Relaxed structures from a DFT study of interstitial B in GaAlAs2 (P-4m2)

They can include metastable forms and reference structures, such as a clean host or a free molecule. Learned potentials proposed many of the starting structures, and made any amorphous part.

A periodic cell (Al12As24BGa12, charge -1), relaxed in r2SCAN:
49
Lattice="-4.0142 -8.0284 -5.6691 4.0142 -8.0284 5.6691 -8.0284 4.0142 5.6691" pbc="T T T"
Al -6.018 -6.056 -2.946
As -1.958 -8.068 -1.48
As -6.006 -8.039 -1.497
As -2.068 -4.14 -1.484
As -6.066 -4.046 -1.491
As -1.927 -12.033 -1.333
Ga -3.977 -8.014 -0.083
Ga -0.049 -4.333 -0.057
Ga -8.132 -3.969 -0.075
Ga -4.008 -12.056 0.017
Ga -4.051 -4.04 -0.046
Ga 0.074 -12.06 0.108
As 0.004 -14.217 1.229
As -8.061 -6.005 1.345
As -3.982 -1.995 1.34
As -3.95 -9.986 1.362
As -0.002 -6.227 1.416
As -4.019 -6.032 1.389
As -8.017 -1.995 1.374
As 0.164 -10.074 1.549
As -0.027 -2.634 1.741
Al -5.977 -9.881 2.72
Al -10.064 -2.101 2.727
Al -1.944 -10.035 2.801
Al -6.038 -5.987 2.783
Al -2.009 -6.043 2.821
Al -5.99 -2.012 2.764
Al -10.005 -6.098 2.859
Al -2.063 -2.083 2.864
As -6.2 -11.745 4.224
As -6.014 -7.96 4.219
As -1.954 -8.039 4.238
As -6.022 -4.001 4.203
As -6.036 -0.05 4.21
As 2.153 -7.746 4.302
As -2.041 -4.064 4.282
Ga -8.036 2.483 5.25
B -8.028 -11.516 5.341
Ga -3.987 -8.013 5.622
Ga -4.011 0 5.598
Ga 0.06 -7.907 5.703
Ga -7.997 -4.18 5.678
Ga -4.039 -4.031 5.669
As -4.034 -6.022 7.047
As -4.01 -1.971 7.035
As -0.131 -5.965 7.212
Al -6.017 -1.881 8.448
Al -2.269 -5.927 8.702
Al -5.762 -5.962 8.758

A periodic cell (Al12As24BGa12, charge -2, atomic moments summing to 0.5 μB), relaxed in r2SCAN:
49
Lattice="-4.0142 -8.0284 -5.6691 4.0142 -8.0284 5.6691 -8.0284 4.0142 5.6691" pbc="T T T"
Al -6.017 -6.054 -2.845
Al -2.124 -5.897 -2.777
As -2.068 -11.898 -1.501
As -6.028 -8.068 -1.424
As -2.037 -7.95 -1.444
As -5.949 -4.093 -1.433
As -2.007 -3.906 -1.389
Ga -0.103 -12.042 -0.055
Ga -4.011 -8.095 0.008
Ga -0.041 -8.026 -0.003
Ga -3.98 -4.048 0.004
Ga -7.279 -4.68 0.638
B -9.07 -3.681 0.598
As -0.061 -14.04 1.39
As -0.058 -10.039 1.422
As -3.999 -6.075 1.419
As -0.016 -6.003 1.405
As -4.061 -2.05 1.447
As -8.256 -1.94 1.395
As -0.047 -1.945 1.361
As -4.046 -10.08 1.455
As -8.234 -6.832 1.949
Al -9.89 -5.046 2.023
Al 1.953 -9.982 2.822
Al -2.003 -6.051 2.841
Al -6.072 -6.005 2.75
Al -6.152 -2.092 2.755
Al -2.008 -2.041 2.837
Al -2.045 -10.077 2.882
Al -6.035 -9.99 2.896
Al 1.974 -5.924 2.87
As 1.852 -7.974 4.202
As -6.063 -4.043 4.24
As -6.055 -0.056 4.213
As -6.014 -7.957 4.283
As -2.062 -8.048 4.277
As -2.007 -4.053 4.256
As -6.018 -11.912 4.439
Ga 3.853 -7.985 5.58
Ga -4.041 -0.165 5.635
Ga -0.077 -8.051 5.72
Ga -4.064 -7.986 5.717
Ga -4.024 -4.085 5.676
Ga 0.052 -4.087 5.686
Ga -8.019 0.032 5.68
As -4.025 -2.132 7.116
As -0.053 -6.064 7.17
As -3.99 -6.006 7.172
Al -1.987 -5.949 8.663

A periodic cell (Al12As24BGa12, atomic moments summing to 0.5 μB), relaxed in r2SCAN:
49
Lattice="-4.0142 -8.0284 -5.6691 4.0142 -8.0284 5.6691 -8.0284 4.0142 5.6691" pbc="T T T"
Ga -4.593 -7.289 -4.546
Al -1.95 -5.969 -2.744
Al -6.094 -5.935 -2.747
As -2.035 -12.06 -1.491
As -2.044 -8.065 -1.458
As -6.004 -8.027 -1.447
As -6.159 -3.958 -1.329
As -1.949 -4.004 -1.347
Ga -4.03 -8.063 0.023
Ga -4.032 -4.024 -0.016
Ga -8.183 -4.029 0.051
As 0.045 -2.036 1.159
As -4.031 -10.082 1.448
As -0.019 -9.942 1.376
As -8.019 -6.067 1.408
As 0.058 -6.082 1.446
As -3.979 -6.029 1.403
As -8.064 -2.015 1.428
As -3.994 -2.031 1.399
As 0.034 -13.183 1.862
Al -10.059 -6.035 2.736
Al -1.93 -1.953 2.709
Al -2.007 -10.037 2.837
Al -5.995 -6.062 2.792
Al -1.971 -6.024 2.823
Al -6.011 -2.049 2.791
Al -6.073 -10.144 2.854
As 2.213 -8.2 4.227
As -5.975 -8.082 4.183
As -1.926 -8.027 4.236
As -6.008 -4.054 4.195
As -1.965 -3.974 4.162
As -5.989 -0.058 4.19
As -6.226 -12.168 4.3
B -8.02 3.505 5.344
Ga -8.012 -7.832 5.512
Ga -3.964 -8.07 5.631
Ga 0.136 -8.077 5.644
Ga -8.021 -3.97 5.614
Ga -3.983 -4.037 5.597
Ga -4.003 -0.042 5.649
Ga -0.003 -4.027 5.654
Ga -7.943 -0.119 5.666
As -3.993 -6.057 7.016
As 0.021 -6.049 7.053
As -4.005 -2.057 7.051
Al -6.01 -6.114 8.42
Al -2.002 -6.071 8.461
Al -5.944 -2.109 8.528

A periodic cell (Al12As24BGa12, charge +3), relaxed in HSE06:
49
Lattice="-4.0142 -8.0284 -5.6691 4.0142 -8.0284 5.6691 -8.0284 4.0142 5.6691" pbc="T T T"
As -3.981 -6.212 -4.132
B -3.399 -8.003 -3.24
Al -6.097 -6.056 -2.759
As -2.139 -8.013 -1.554
As -2.027 -12.129 -1.391
As -6.126 -8.032 -1.357
As -6.015 -4.015 -1.433
As -2.057 -3.935 -1.391
Ga -4.132 -8.034 0.03
Ga -8.012 -4.017 0.001
Ga -4.065 -4.019 0.039
As -0.019 -10.06 1.425
As -3.993 -10.036 1.4
As -7.993 -6.015 1.419
As -4.003 -6.036 1.408
As -0.032 -6.015 1.427
As -7.971 -1.997 1.386
As -4.002 -2.01 1.423
As 0.05 -1.762 1.558
Al -6.008 -10.045 2.783
Al -2.031 -10.031 2.847
Al -6 -6.05 2.825
Al -2.037 -6.037 2.848
Al -6 -1.988 2.832
Al -9.894 -1.876 2.833
Al -9.905 -6.138 2.865
Al -2.073 -1.976 2.91
As -5.948 -12.039 4.186
As -5.948 -8.07 4.221
As -1.982 -8.034 4.237
As 1.935 -8.033 4.207
As -5.975 -4.021 4.189
As -1.982 -4.023 4.221
As -5.977 0.041 4.23
Ga -7.971 -7.893 5.511
Ga -8.004 -0.188 5.483
Ga -3.964 -8.014 5.665
Ga -0.018 -8.04 5.692
Ga -7.832 -4.022 5.725
Ga -3.981 -4.022 5.65
Ga -0.028 -4.019 5.694
Ga -4.059 -0.018 5.748
As -3.993 -6.015 7.062
As 0.019 -6.031 7.071
As -4.011 -2.044 7.084
Al -5.982 -5.999 8.457
Al -1.991 -6.009 8.457
Al -5.999 -2.038 8.467
Ga -4.003 -4.003 11.083

A periodic cell (Al12As24BGa12, charge +2, net moment 1 μB), relaxed in HSE06:
49
Lattice="-4.0142 -8.0284 -5.6691 4.0142 -8.0284 5.6691 -8.0284 4.0142 5.6691" pbc="T T T"
B -3.506 -8.025 -3.195
Al -6.077 -6.038 -2.769
As -2.135 -8.026 -1.529
As -2.001 -12.119 -1.394
As -6.079 -8.03 -1.378
As -6.008 -4.008 -1.424
As -2.015 -3.946 -1.397
Ga -4.098 -8.029 0.045
Ga -8.014 -4.009 0.001
Ga -4.028 -4.017 0.02
As -0.017 -10.061 1.394
As -3.996 -10.045 1.407
As -7.997 -6.019 1.407
As -4 -6.02 1.421
As -0.017 -6.006 1.387
As -7.984 -1.995 1.393
As -3.994 -2.007 1.416
As 0.024 -14.202 1.532
As 0.034 -1.851 1.535
Al -6.01 -10.036 2.792
Al -2.011 -10.035 2.836
Al -6.003 -6.03 2.822
Al -2.005 -6.026 2.831
Al -5.996 -1.995 2.823
Al -9.912 -1.89 2.846
Al -9.916 -6.135 2.862
Al -2.054 -1.991 2.897
As -5.961 -12.039 4.191
As -5.965 -8.05 4.211
As -1.979 -8.028 4.226
As 1.953 -8.042 4.206
As -5.992 -4.013 4.201
As -1.987 -4.024 4.232
As -5.982 0.021 4.221
Ga -7.958 -8.001 5.59
Ga -3.973 -8.018 5.647
Ga -7.976 -0.036 5.586
Ga -0.009 -8.035 5.684
Ga -7.935 -4.02 5.653
Ga -3.997 -4.018 5.656
Ga -0.007 -4.022 5.68
Ga -4.04 -0.018 5.711
As -3.998 -6.021 7.061
As 0.017 -6.029 7.079
As -4.016 -2.031 7.086
Al -6.002 -6.013 8.451
Al -1.994 -6.021 8.465
Al -6.019 -2.035 8.468
Ga -4.003 -4.015 11.125

A periodic cell (Al12As24BGa12, charge +1), relaxed in HSE06:
49
Lattice="-4.0142 -8.0284 -5.6691 4.0142 -8.0284 5.6691 -8.0284 4.0142 5.6691" pbc="T T T"
Al -5.994 -6.016 -2.94
As -6.003 -8 -1.482
As -2.015 -8.003 -1.486
As -6.063 -4.028 -1.48
As -2.071 -4.03 -1.486
As -1.932 -12.067 -1.308
Ga -8.038 -7.967 -0.062
Ga -8.119 -3.952 -0.063
Ga -4.022 -12.001 0.018
Ga -4.005 -7.994 -0.037
Ga -4.059 -3.993 -0.027
Ga 0.057 -1.064 0.759
As 0.015 -14.076 1.191
As -3.987 -9.976 1.398
As -0.005 -6.164 1.415
As -8.059 -5.968 1.367
As -4.018 -5.989 1.383
As -8.009 -1.962 1.365
As -3.996 -1.967 1.376
As 0.053 -10.004 1.477
As -0.03 -2.929 1.998
Al -10.046 -2.018 2.713
Al -1.992 -10.013 2.831
Al -6.015 -9.891 2.753
Al -2.026 -6.023 2.826
Al -6.025 -5.937 2.783
Al -6.014 -1.938 2.788
Al -9.915 -6.091 2.959
Al -2.159 -2.084 2.978
As -6.197 -11.833 4.222
As -1.927 -8.01 4.244
As -5.984 -7.925 4.201
As -6.026 -3.948 4.205
As -6.05 0.078 4.204
As 2.196 -7.853 4.282
As -2.089 -4.082 4.346
B -8.007 -11.496 5.311
Ga -8.073 -0.272 5.545
Ga -3.973 -7.982 5.625
Ga -8.025 -4.09 5.625
Ga -7.926 -7.95 5.698
Ga 0.094 -7.932 5.68
Ga -4.089 -4.008 5.721
As -4.015 -1.928 7.027
As -4.049 -6.017 7.096
As -0.047 -5.951 7.131
Al -2.089 -5.895 8.528
Al -5.997 -1.916 8.455
Al -5.967 -5.941 8.579

A periodic cell (Al12As24BGa12, net moment 1 μB), relaxed in HSE06:
49
Lattice="-4.0142 -8.0284 -5.6691 4.0142 -8.0284 5.6691 -8.0284 4.0142 5.6691" pbc="T T T"
Al -5.956 -6.073 -2.971
As -6.01 -8.037 -1.469
As -2.032 -7.999 -1.502
As -6.061 -4.058 -1.506
As -2.068 -4.023 -1.507
As -1.922 -12.02 -1.341
Ga -8.109 -3.98 -0.061
Ga -4 -12.018 0.001
Ga -8.016 -7.988 -0.018
Ga -4.012 -8.015 -0.028
Ga -4.058 -4.006 -0.047
As 0.029 -14 1.134
Ga -0.566 -0.741 1.145
As -3.994 -10.006 1.408
As -0.007 -6.117 1.371
As -8.037 -5.974 1.384
As -3.989 -5.996 1.374
As -7.997 -1.98 1.365
As -3.98 -1.998 1.371
As 0.06 -9.963 1.472
As 0.024 -2.899 1.877
Al -10.058 -2.008 2.693
Al -6.014 -9.97 2.802
Al -1.988 -10.026 2.829
Al -5.994 -5.961 2.773
Al -1.995 -6.021 2.823
Al -5.993 -1.978 2.783
Al -9.964 -6.063 2.884
Al -2.087 -2.112 2.935
As -1.901 -8.02 4.241
As -5.951 -7.95 4.189
As -6.016 -3.979 4.21
As -6 0.037 4.189
As -6.222 -11.909 4.293
As 2.22 -7.826 4.258
As -2.08 -4.088 4.347
B -8.006 -11.533 5.351
Ga -8.047 -0.196 5.506
Ga -3.946 -7.995 5.625
Ga -8.035 -4.061 5.612
Ga 0.137 -7.955 5.683
Ga -7.911 -7.878 5.665
Ga -4.071 -4.026 5.73
As -4.029 -6.034 7.11
As -0.027 -5.967 7.125
As -4.01 -1.958 7.059
Al -6.02 -1.886 8.443
Al -2.062 -5.924 8.545
Al -5.959 -5.921 8.579

A periodic cell (Al12As24BGa12, charge -1), relaxed in HSE06:
49
Lattice="-4.0142 -8.0284 -5.6691 4.0142 -8.0284 5.6691 -8.0284 4.0142 5.6691" pbc="T T T"
As -4.113 -5.293 -3.314
Al -2.056 -10.029 -2.881
Al -6.197 -6.123 -2.581
Al -1.96 -6.025 -2.601
As -2.07 -12.064 -1.569
As -6.082 -8.193 -1.357
As -1.966 -8.111 -1.389
As -6.172 -4.013 -1.312
As -1.921 -3.948 -1.334
Ga -4.03 -4.029 -0.059
Ga -4.008 -8.088 -0.029
Ga -8.154 -4.002 0.068
Ga 0.034 -3.954 0.079
B 0.025 -14.064 0.56
As 0.007 -10.252 1.272
As -3.98 -6.043 1.334
As -3.982 -10.108 1.375
As -8.066 -6.065 1.405
As -0.004 -6.065 1.364
As -4.06 -2.053 1.412
As -0.022 -1.894 1.378
As -8.141 -1.987 1.453
Al -5.987 -5.986 2.715
Al -1.955 -10.176 2.772
Al -5.984 -10.099 2.777
Al -1.996 -6.094 2.796
Al 1.958 -6.107 2.805
Al -2.023 -2.077 2.791
Al -6.079 -2.027 2.818
As -5.903 -8.003 4.032
As 1.952 -8.15 4.131
As -6.026 -12.116 4.164
As -1.992 -8.133 4.177
As -1.991 -4.084 4.205
As -6.027 -4.044 4.202
As -6.047 -0.021 4.235
Ga -7.968 -8.222 5.295
Ga -4.011 -8.065 5.599
Ga 0.01 -8.107 5.618
Ga -4.009 -4.055 5.618
Ga 0.034 -4.079 5.634
Ga -7.992 -4.127 5.705
Ga -4.073 -0.087 5.703
As -4.014 -6.07 7.03
As 0.043 -6.104 7.053
As -4.034 -2.089 7.105
Al -6.063 -6.125 8.4
Al -1.986 -6.08 8.433
Ga -4.06 -3.932 11.201

A periodic cell (Al12As24BGa12, charge -2, net moment 1 μB), relaxed in HSE06:
49
Lattice="-4.0142 -8.0284 -5.6691 4.0142 -8.0284 5.6691 -8.0284 4.0142 5.6691" pbc="T T T"
Ga -4.043 -7.89 -5.481
B -4.128 -6.629 -3.913
Al -2.254 -6.116 -2.942
Al -2.085 -10.015 -2.844
Al -5.863 -6.316 -2.813
As -2.009 -12.019 -1.482
As -2 -4.069 -1.486
As -2.012 -8.019 -1.415
As -6.047 -4.176 -1.439
As -6.119 -8.191 -1.279
Ga -4.005 -4.019 -0.069
Ga -3.951 -12.115 0.044
Ga -4.019 -8.094 0.01
Ga -8.027 -4.037 -0.002
Ga -0.056 -3.96 -0.004
As 0.047 -9.728 1.306
As -3.96 -10.1 1.443
As -8.08 -6.043 1.447
As -3.966 -6.021 1.362
As 0.016 -5.905 1.447
As -8.14 -2.031 1.428
As -4.031 -2.041 1.416
As -0.05 -2.004 1.395
As -0.057 -12.671 1.7
Al -5.984 -5.969 2.731
Al -1.88 -10.227 2.77
Al -5.991 -10.111 2.83
Al 1.984 -10.056 2.802
Al -2.001 -6.103 2.846
Al -6.069 -1.99 2.789
Al 2.008 -6.074 2.886
Al -2.016 -2.076 2.859
As -5.883 -7.988 4.065
As -1.98 -8.163 4.204
As -6.003 -3.989 4.199
As -6.052 -0.005 4.247
As -6.069 -12.061 4.295
As 2.044 -8.077 4.276
As -1.976 -4.096 4.264
Ga -7.9 -7.574 5.325
Ga -8.025 -3.772 5.61
Ga -3.984 -8.074 5.651
Ga 0.018 -8.058 5.658
Ga -4.004 -4.066 5.663
Ga -4.093 -0.073 5.759
As -3.999 -6.07 7.091
As 0.079 -6.096 7.139
As -4.032 -2.094 7.14
Al -1.967 -6.014 8.51

A periodic cell (Al12As24BGa12, charge +3), relaxed in DD-RSH-CAM:
49
Lattice="-4.0142 -8.0284 -5.6691 4.0142 -8.0284 5.6691 -8.0284 4.0142 5.6691" pbc="T T T"
As -3.981 -6.207 -4.127
B -3.398 -8.003 -3.243
Al -6.096 -6.057 -2.759
As -2.133 -8.012 -1.56
As -2.026 -12.135 -1.394
As -6.121 -8.035 -1.362
As -6.016 -4.013 -1.443
As -2.056 -3.934 -1.393
Ga -4.126 -8.037 0.03
Ga -8.01 -4.02 0.002
Ga -4.067 -4.018 0.037
As -0.018 -10.061 1.425
As -3.995 -10.037 1.409
As -7.993 -6.017 1.43
As -4 -6.035 1.409
As -0.036 -6.011 1.436
As -7.968 -1.995 1.387
As -4.006 -2.013 1.433
As 0.051 -1.766 1.56
Al -6.01 -10.046 2.785
Al -2.027 -10.03 2.844
Al -5.996 -6.052 2.825
Al -2.039 -6.039 2.85
Al -6.003 -1.987 2.837
Al -9.892 -1.874 2.832
Al -9.908 -6.142 2.869
Al -2.071 -1.977 2.907
As -5.944 -12.041 4.182
As -5.951 -8.07 4.215
As -1.979 -8.036 4.233
As 1.932 -8.03 4.2
As -5.979 -4.024 4.185
As -1.984 -4.021 4.214
As -5.98 0.046 4.223
Ga -7.971 -7.907 5.518
Ga -8.003 -0.175 5.493
Ga -3.982 -4.026 5.649
Ga -3.965 -8.011 5.662
Ga -0.017 -8.043 5.694
Ga -7.842 -4.018 5.723
Ga -0.029 -4.016 5.692
Ga -4.06 -0.015 5.746
As -3.996 -6.017 7.071
As 0.023 -6.029 7.073
As -4.009 -2.044 7.084
Al -5.987 -5.999 8.458
Al -1.989 -6.007 8.454
Al -5.998 -2.037 8.462
Ga -4.004 -4.001 11.083

A periodic cell (Al12As24BGa12, charge +2, net moment 1 μB), relaxed in DD-RSH-CAM:
49
Lattice="-4.0142 -8.0284 -5.6691 4.0142 -8.0284 5.6691 -8.0284 4.0142 5.6691" pbc="T T T"
B -3.504 -8.025 -3.192
Al -6.077 -6.04 -2.769
As -2.13 -8.025 -1.531
As -1.996 -12.125 -1.397
As -6.081 -8.03 -1.382
As -6.004 -4.008 -1.433
As -2.011 -3.942 -1.399
Ga -4.098 -8.03 0.046
Ga -8.015 -4.008 -0.005
Ga -4.026 -4.02 0.019
As -0.022 -10.059 1.397
As -3.992 -10.046 1.414
As -7.997 -6.015 1.411
As -4 -6.022 1.431
As -0.025 -6.006 1.386
As -7.984 -1.996 1.396
As -3.997 -2.01 1.422
As 0.025 -14.2 1.537
As 0.035 -1.85 1.543
Al -6.01 -10.033 2.787
Al -2.008 -10.033 2.836
Al -6.008 -6.033 2.825
Al -2.003 -6.025 2.831
Al -5.999 -1.993 2.826
Al -9.912 -1.89 2.848
Al -9.914 -6.136 2.867
Al -2.056 -1.99 2.898
As -5.96 -12.034 4.178
As -5.964 -8.053 4.206
As -1.976 -8.027 4.219
As 1.946 -8.044 4.198
As -5.992 -4.014 4.193
As -1.986 -4.025 4.226
As -5.98 0.025 4.214
Ga -7.954 -8.014 5.603
Ga -3.971 -8.018 5.645
Ga -7.947 -4.02 5.641
Ga -7.971 -0.02 5.598
Ga -0.01 -8.036 5.687
Ga -3.999 -4.019 5.655
Ga -0.004 -4.022 5.677
Ga -4.042 -0.019 5.716
As -3.995 -6.022 7.066
As 0.019 -6.027 7.083
As -4.02 -2.035 7.095
Al -6.004 -6.014 8.445
Al -1.991 -6.019 8.463
Al -6.028 -2.036 8.463
Ga -4.003 -4.015 11.125

A periodic cell (Al12As24BGa12, charge +1), relaxed in DD-RSH-CAM:
49
Lattice="-4.0142 -8.0284 -5.6691 4.0142 -8.0284 5.6691 -8.0284 4.0142 5.6691" pbc="T T T"
Al -5.994 -6.018 -2.942
As -5.998 -8 -1.488
As -2.019 -7.998 -1.497
As -6.067 -4.027 -1.488
As -2.073 -4.035 -1.492
As -1.927 -12.071 -1.309
Ga -8.038 -7.961 -0.067
Ga -8.12 -3.957 -0.063
Ga -4.024 -11.998 0.014
Ga -4.003 -7.997 -0.035
Ga -4.063 -3.989 -0.03
Ga 0.061 -1.074 0.762
As 0.011 -14.085 1.193
As -3.987 -9.979 1.408
As -0.008 -6.166 1.424
As -8.062 -5.97 1.377
As -4.014 -5.986 1.383
As -8.006 -1.961 1.363
As -4 -1.968 1.383
As 0.058 -9.998 1.483
As -0.03 -2.946 2.013
Al -10.045 -2.016 2.704
Al -1.988 -10.013 2.831
Al -6.016 -9.892 2.755
Al -2.028 -6.024 2.829
Al -6.021 -5.933 2.779
Al -6.017 -1.936 2.79
Al 2.06 -9.953 2.92
Al -9.919 -6.091 2.962
Al -2.158 -2.083 2.976
As -6.197 -11.834 4.221
As -1.922 -8.013 4.242
As -5.986 -7.921 4.193
As -6.023 -3.947 4.199
As -6.053 0.085 4.197
As 2.198 -7.849 4.281
As -2.095 -4.082 4.342
B -8.006 -11.498 5.307
Ga -8.074 -0.274 5.544
Ga -3.973 -7.979 5.622
Ga -8.027 -4.088 5.62
Ga -7.921 -7.95 5.704
Ga 0.098 -7.933 5.683
Ga -4.092 -4.011 5.727
As -4.013 -1.923 7.027
As -4.053 -6.023 7.109
As -0.047 -5.946 7.133
Al -2.087 -5.89 8.527
Al -5.996 -1.915 8.452

A periodic cell (Al12As24BGa12, net moment 1 μB), relaxed in DD-RSH-CAM:
49
Lattice="-4.0142 -8.0284 -5.6691 4.0142 -8.0284 5.6691 -8.0284 4.0142 5.6691" pbc="T T T"
Al -5.956 -6.074 -2.973
As -6.004 -8.04 -1.479
As -2.037 -7.992 -1.512
As -6.066 -4.058 -1.515
As -2.071 -4.027 -1.515
As -1.918 -12.022 -1.345
Ga -8.109 -3.984 -0.061
Ga -4.062 -4.001 -0.051
Ga -4 -12.015 -0.002
Ga -8.014 -7.984 -0.023
Ga -4.011 -8.019 -0.026
As 0.026 -14.005 1.134
Ga -0.568 -0.743 1.149
As -3.995 -10.009 1.419
As -0.011 -6.116 1.379
As -8.039 -5.976 1.393
As -3.985 -5.992 1.374
As -7.993 -1.979 1.364
As -3.983 -1.999 1.38
As 0.065 -9.955 1.479
As 0.02 -2.911 1.89
Al -10.057 -2.006 2.684
Al -6.016 -9.972 2.804
Al -1.985 -10.026 2.828
Al -5.991 -5.959 2.769
Al -1.998 -6.025 2.826
Al -5.995 -1.977 2.786
Al 2.068 -9.932 2.921
Al -9.968 -6.06 2.885
Al -2.093 -2.12 2.941
As -1.892 -8.024 4.24
As -5.951 -7.947 4.179
As -6.014 -3.981 4.206
As -6 0.043 4.181
As -6.22 -11.911 4.291
As 2.224 -7.819 4.256
As -2.086 -4.095 4.348
B -8.002 -11.533 5.347
Ga -8.048 -0.196 5.502
Ga -3.944 -7.992 5.621
Ga -8.039 -4.058 5.608
Ga 0.144 -7.956 5.686
Ga -7.907 -7.874 5.667
Ga -4.075 -4.031 5.738
As -4.034 -6.041 7.123
As -0.026 -5.963 7.127
As -4.007 -1.954 7.059
Al -6.018 -1.884 8.439
Al -2.06 -5.92 8.543

A periodic cell (Al12As24BGa12, charge -1), relaxed in DD-RSH-CAM:
49
Lattice="-4.0142 -8.0284 -5.6691 4.0142 -8.0284 5.6691 -8.0284 4.0142 5.6691" pbc="T T T"
As -4.112 -5.285 -3.312
Al -2.056 -10.031 -2.877
Al -6.198 -6.124 -2.581
Al -1.958 -6.024 -2.6
As -2.07 -12.068 -1.573
As -6.078 -8.197 -1.364
As -1.966 -8.11 -1.394
As -6.177 -4.009 -1.319
As -1.917 -3.947 -1.338
Ga -4.032 -4.026 -0.065
Ga -4.006 -8.09 -0.028
Ga -8.156 -4.004 0.072
Ga 0.037 -3.956 0.083
B 0.024 -14.066 0.564
As 0.009 -10.254 1.276
As -3.976 -6.039 1.333
As -3.985 -10.108 1.386
As -8.067 -6.069 1.414
As -0.009 -6.068 1.371
As -4.066 -2.059 1.422
As -0.02 -1.893 1.385
As -8.142 -1.982 1.454
Al -5.984 -5.983 2.711
Al -1.952 -10.175 2.771
Al -5.987 -10.1 2.781
Al -2 -6.095 2.799
Al 1.96 -6.106 2.801
Al -2.023 -2.079 2.789
Al -6.085 -2.029 2.821
As -5.904 -7.999 4.025
As 1.949 -8.148 4.124
As -6.024 -12.119 4.161
As -1.988 -8.136 4.172
As -1.993 -4.082 4.199
As -6.024 -4.046 4.199
As -6.049 -0.018 4.226
Ga -7.968 -8.217 5.297
Ga -4.011 -8.062 5.596
Ga 0.012 -8.113 5.621
Ga -4.007 -4.058 5.621
Ga 0.033 -4.075 5.634
Ga -7.991 -4.127 5.706
Ga -4.073 -0.084 5.698
As -4.016 -6.072 7.04
As 0.048 -6.102 7.053
As -4.031 -2.086 7.105
Al -6.064 -6.124 8.402
Al -1.982 -6.079 8.429
Ga -4.062 -3.938 11.201

A periodic cell (Al12As24BGa12, charge -2, net moment 1 μB), relaxed in DD-RSH-CAM:
49
Lattice="-4.0142 -8.0284 -5.6691 4.0142 -8.0284 5.6691 -8.0284 4.0142 5.6691" pbc="T T T"
Ga -4.043 -7.887 -5.482
B -4.129 -6.625 -3.907
Al -2.25 -6.118 -2.945
Al -2.083 -10.02 -2.848
Al -5.865 -6.312 -2.815
As -2.008 -12.022 -1.487
As -2 -4.072 -1.497
As -2.017 -8.024 -1.425
As -6.044 -4.176 -1.447
As -6.117 -8.191 -1.286
Ga -4.002 -4.018 -0.07
Ga -3.947 -12.118 0.048
Ga -4.02 -8.092 0.012
Ga -8.029 -4.039 -0.008
Ga -0.057 -3.956 -0.005
As 0.047 -9.727 1.319
As -3.96 -10.1 1.448
As -8.076 -6.042 1.449
As -3.969 -6.018 1.369
As -8.138 -2.039 1.434
As -4.032 -2.04 1.42
As -0.055 -1.999 1.405
As 0.019 -5.903 1.45
As -0.051 -12.667 1.706
Al -5.985 -5.97 2.732
Al -1.884 -10.223 2.773
Al -5.991 -10.107 2.826
Al -1.999 -6.104 2.842
Al -6.069 -1.988 2.789
Al 2.006 -6.078 2.887
Al -2.021 -2.081 2.863
As -5.878 -7.989 4.063
As -1.98 -8.16 4.2
As -6.009 -3.989 4.192
As -6.05 -0.01 4.248
As -6.075 -12.056 4.286
As 2.045 -8.082 4.27
As -1.971 -4.104 4.263
Ga -7.9 -7.566 5.319
Ga -8.029 -3.772 5.609
Ga -3.982 -8.078 5.656
Ga 0.018 -8.055 5.66
Ga -4.006 -4.061 5.658
Ga -4.092 -0.075 5.762
As -3.994 -6.065 7.087
As -4.035 -2.096 7.148
As 0.071 -6.096 7.15
Al -6.037 -6.046 8.468
Al -1.973 -6.018 8.517

A periodic cell (Al12As24BGa12, net moment 1 μB), relaxed in HSE06:
49
Lattice="-4.0142 -8.0284 -5.6691 4.0142 -8.0284 5.6691 -8.0284 4.0142 5.6691" pbc="T T T"
Ga -4.592 -7.276 -4.56
Al -1.955 -5.975 -2.742
Al -6.105 -5.924 -2.735
As -2.037 -12.06 -1.492
As -2.043 -8.072 -1.46
As -5.998 -8.024 -1.451
As -1.952 -4.008 -1.349
As -6.166 -3.949 -1.322
Ga -4.028 -8.059 0.023
Ga -4.035 -4.028 -0.019
Ga -8.191 -4.028 0.06
As 0.045 -2.031 1.147
As -4.033 -10.081 1.445
As -0.022 -9.947 1.373
As -8.018 -6.071 1.407
As -3.982 -6.027 1.407
As -8.066 -2.013 1.435
As -3.99 -2.034 1.394
As 0.062 -6.085 1.452
As 0.023 -13.171 1.882
Al -10.063 -6.037 2.729
Al -1.926 -1.948 2.702
Al -2.01 -10.035 2.835
Al -5.998 -6.066 2.797
Al -1.971 -6.021 2.824
Al -6.007 -2.051 2.79
Al -6.072 -10.149 2.853
As 2.221 -8.21 4.225
As -5.975 -8.088 4.188
As -1.921 -8.025 4.235
As -6.003 -4.055 4.199
As -1.965 -3.97 4.16
As -5.99 -0.058 4.188
As -6.228 -12.173 4.301
B -8.017 3.507 5.34
Ga -8.017 -7.838 5.511
Ga -3.959 -8.072 5.632
Ga 0.145 -8.076 5.642
Ga -8.021 -3.971 5.614
Ga -3.977 -4.036 5.601
Ga -4.001 -0.042 5.643
Ga -0.006 -4.028 5.655
Ga -7.944 -0.124 5.665
As -3.991 -6.058 7.014
As 0.024 -6.05 7.053
As -4.003 -2.054 7.05
Al -6.012 -6.123 8.414
Al -2 -6.07 8.459
Al -5.939 -2.113 8.532
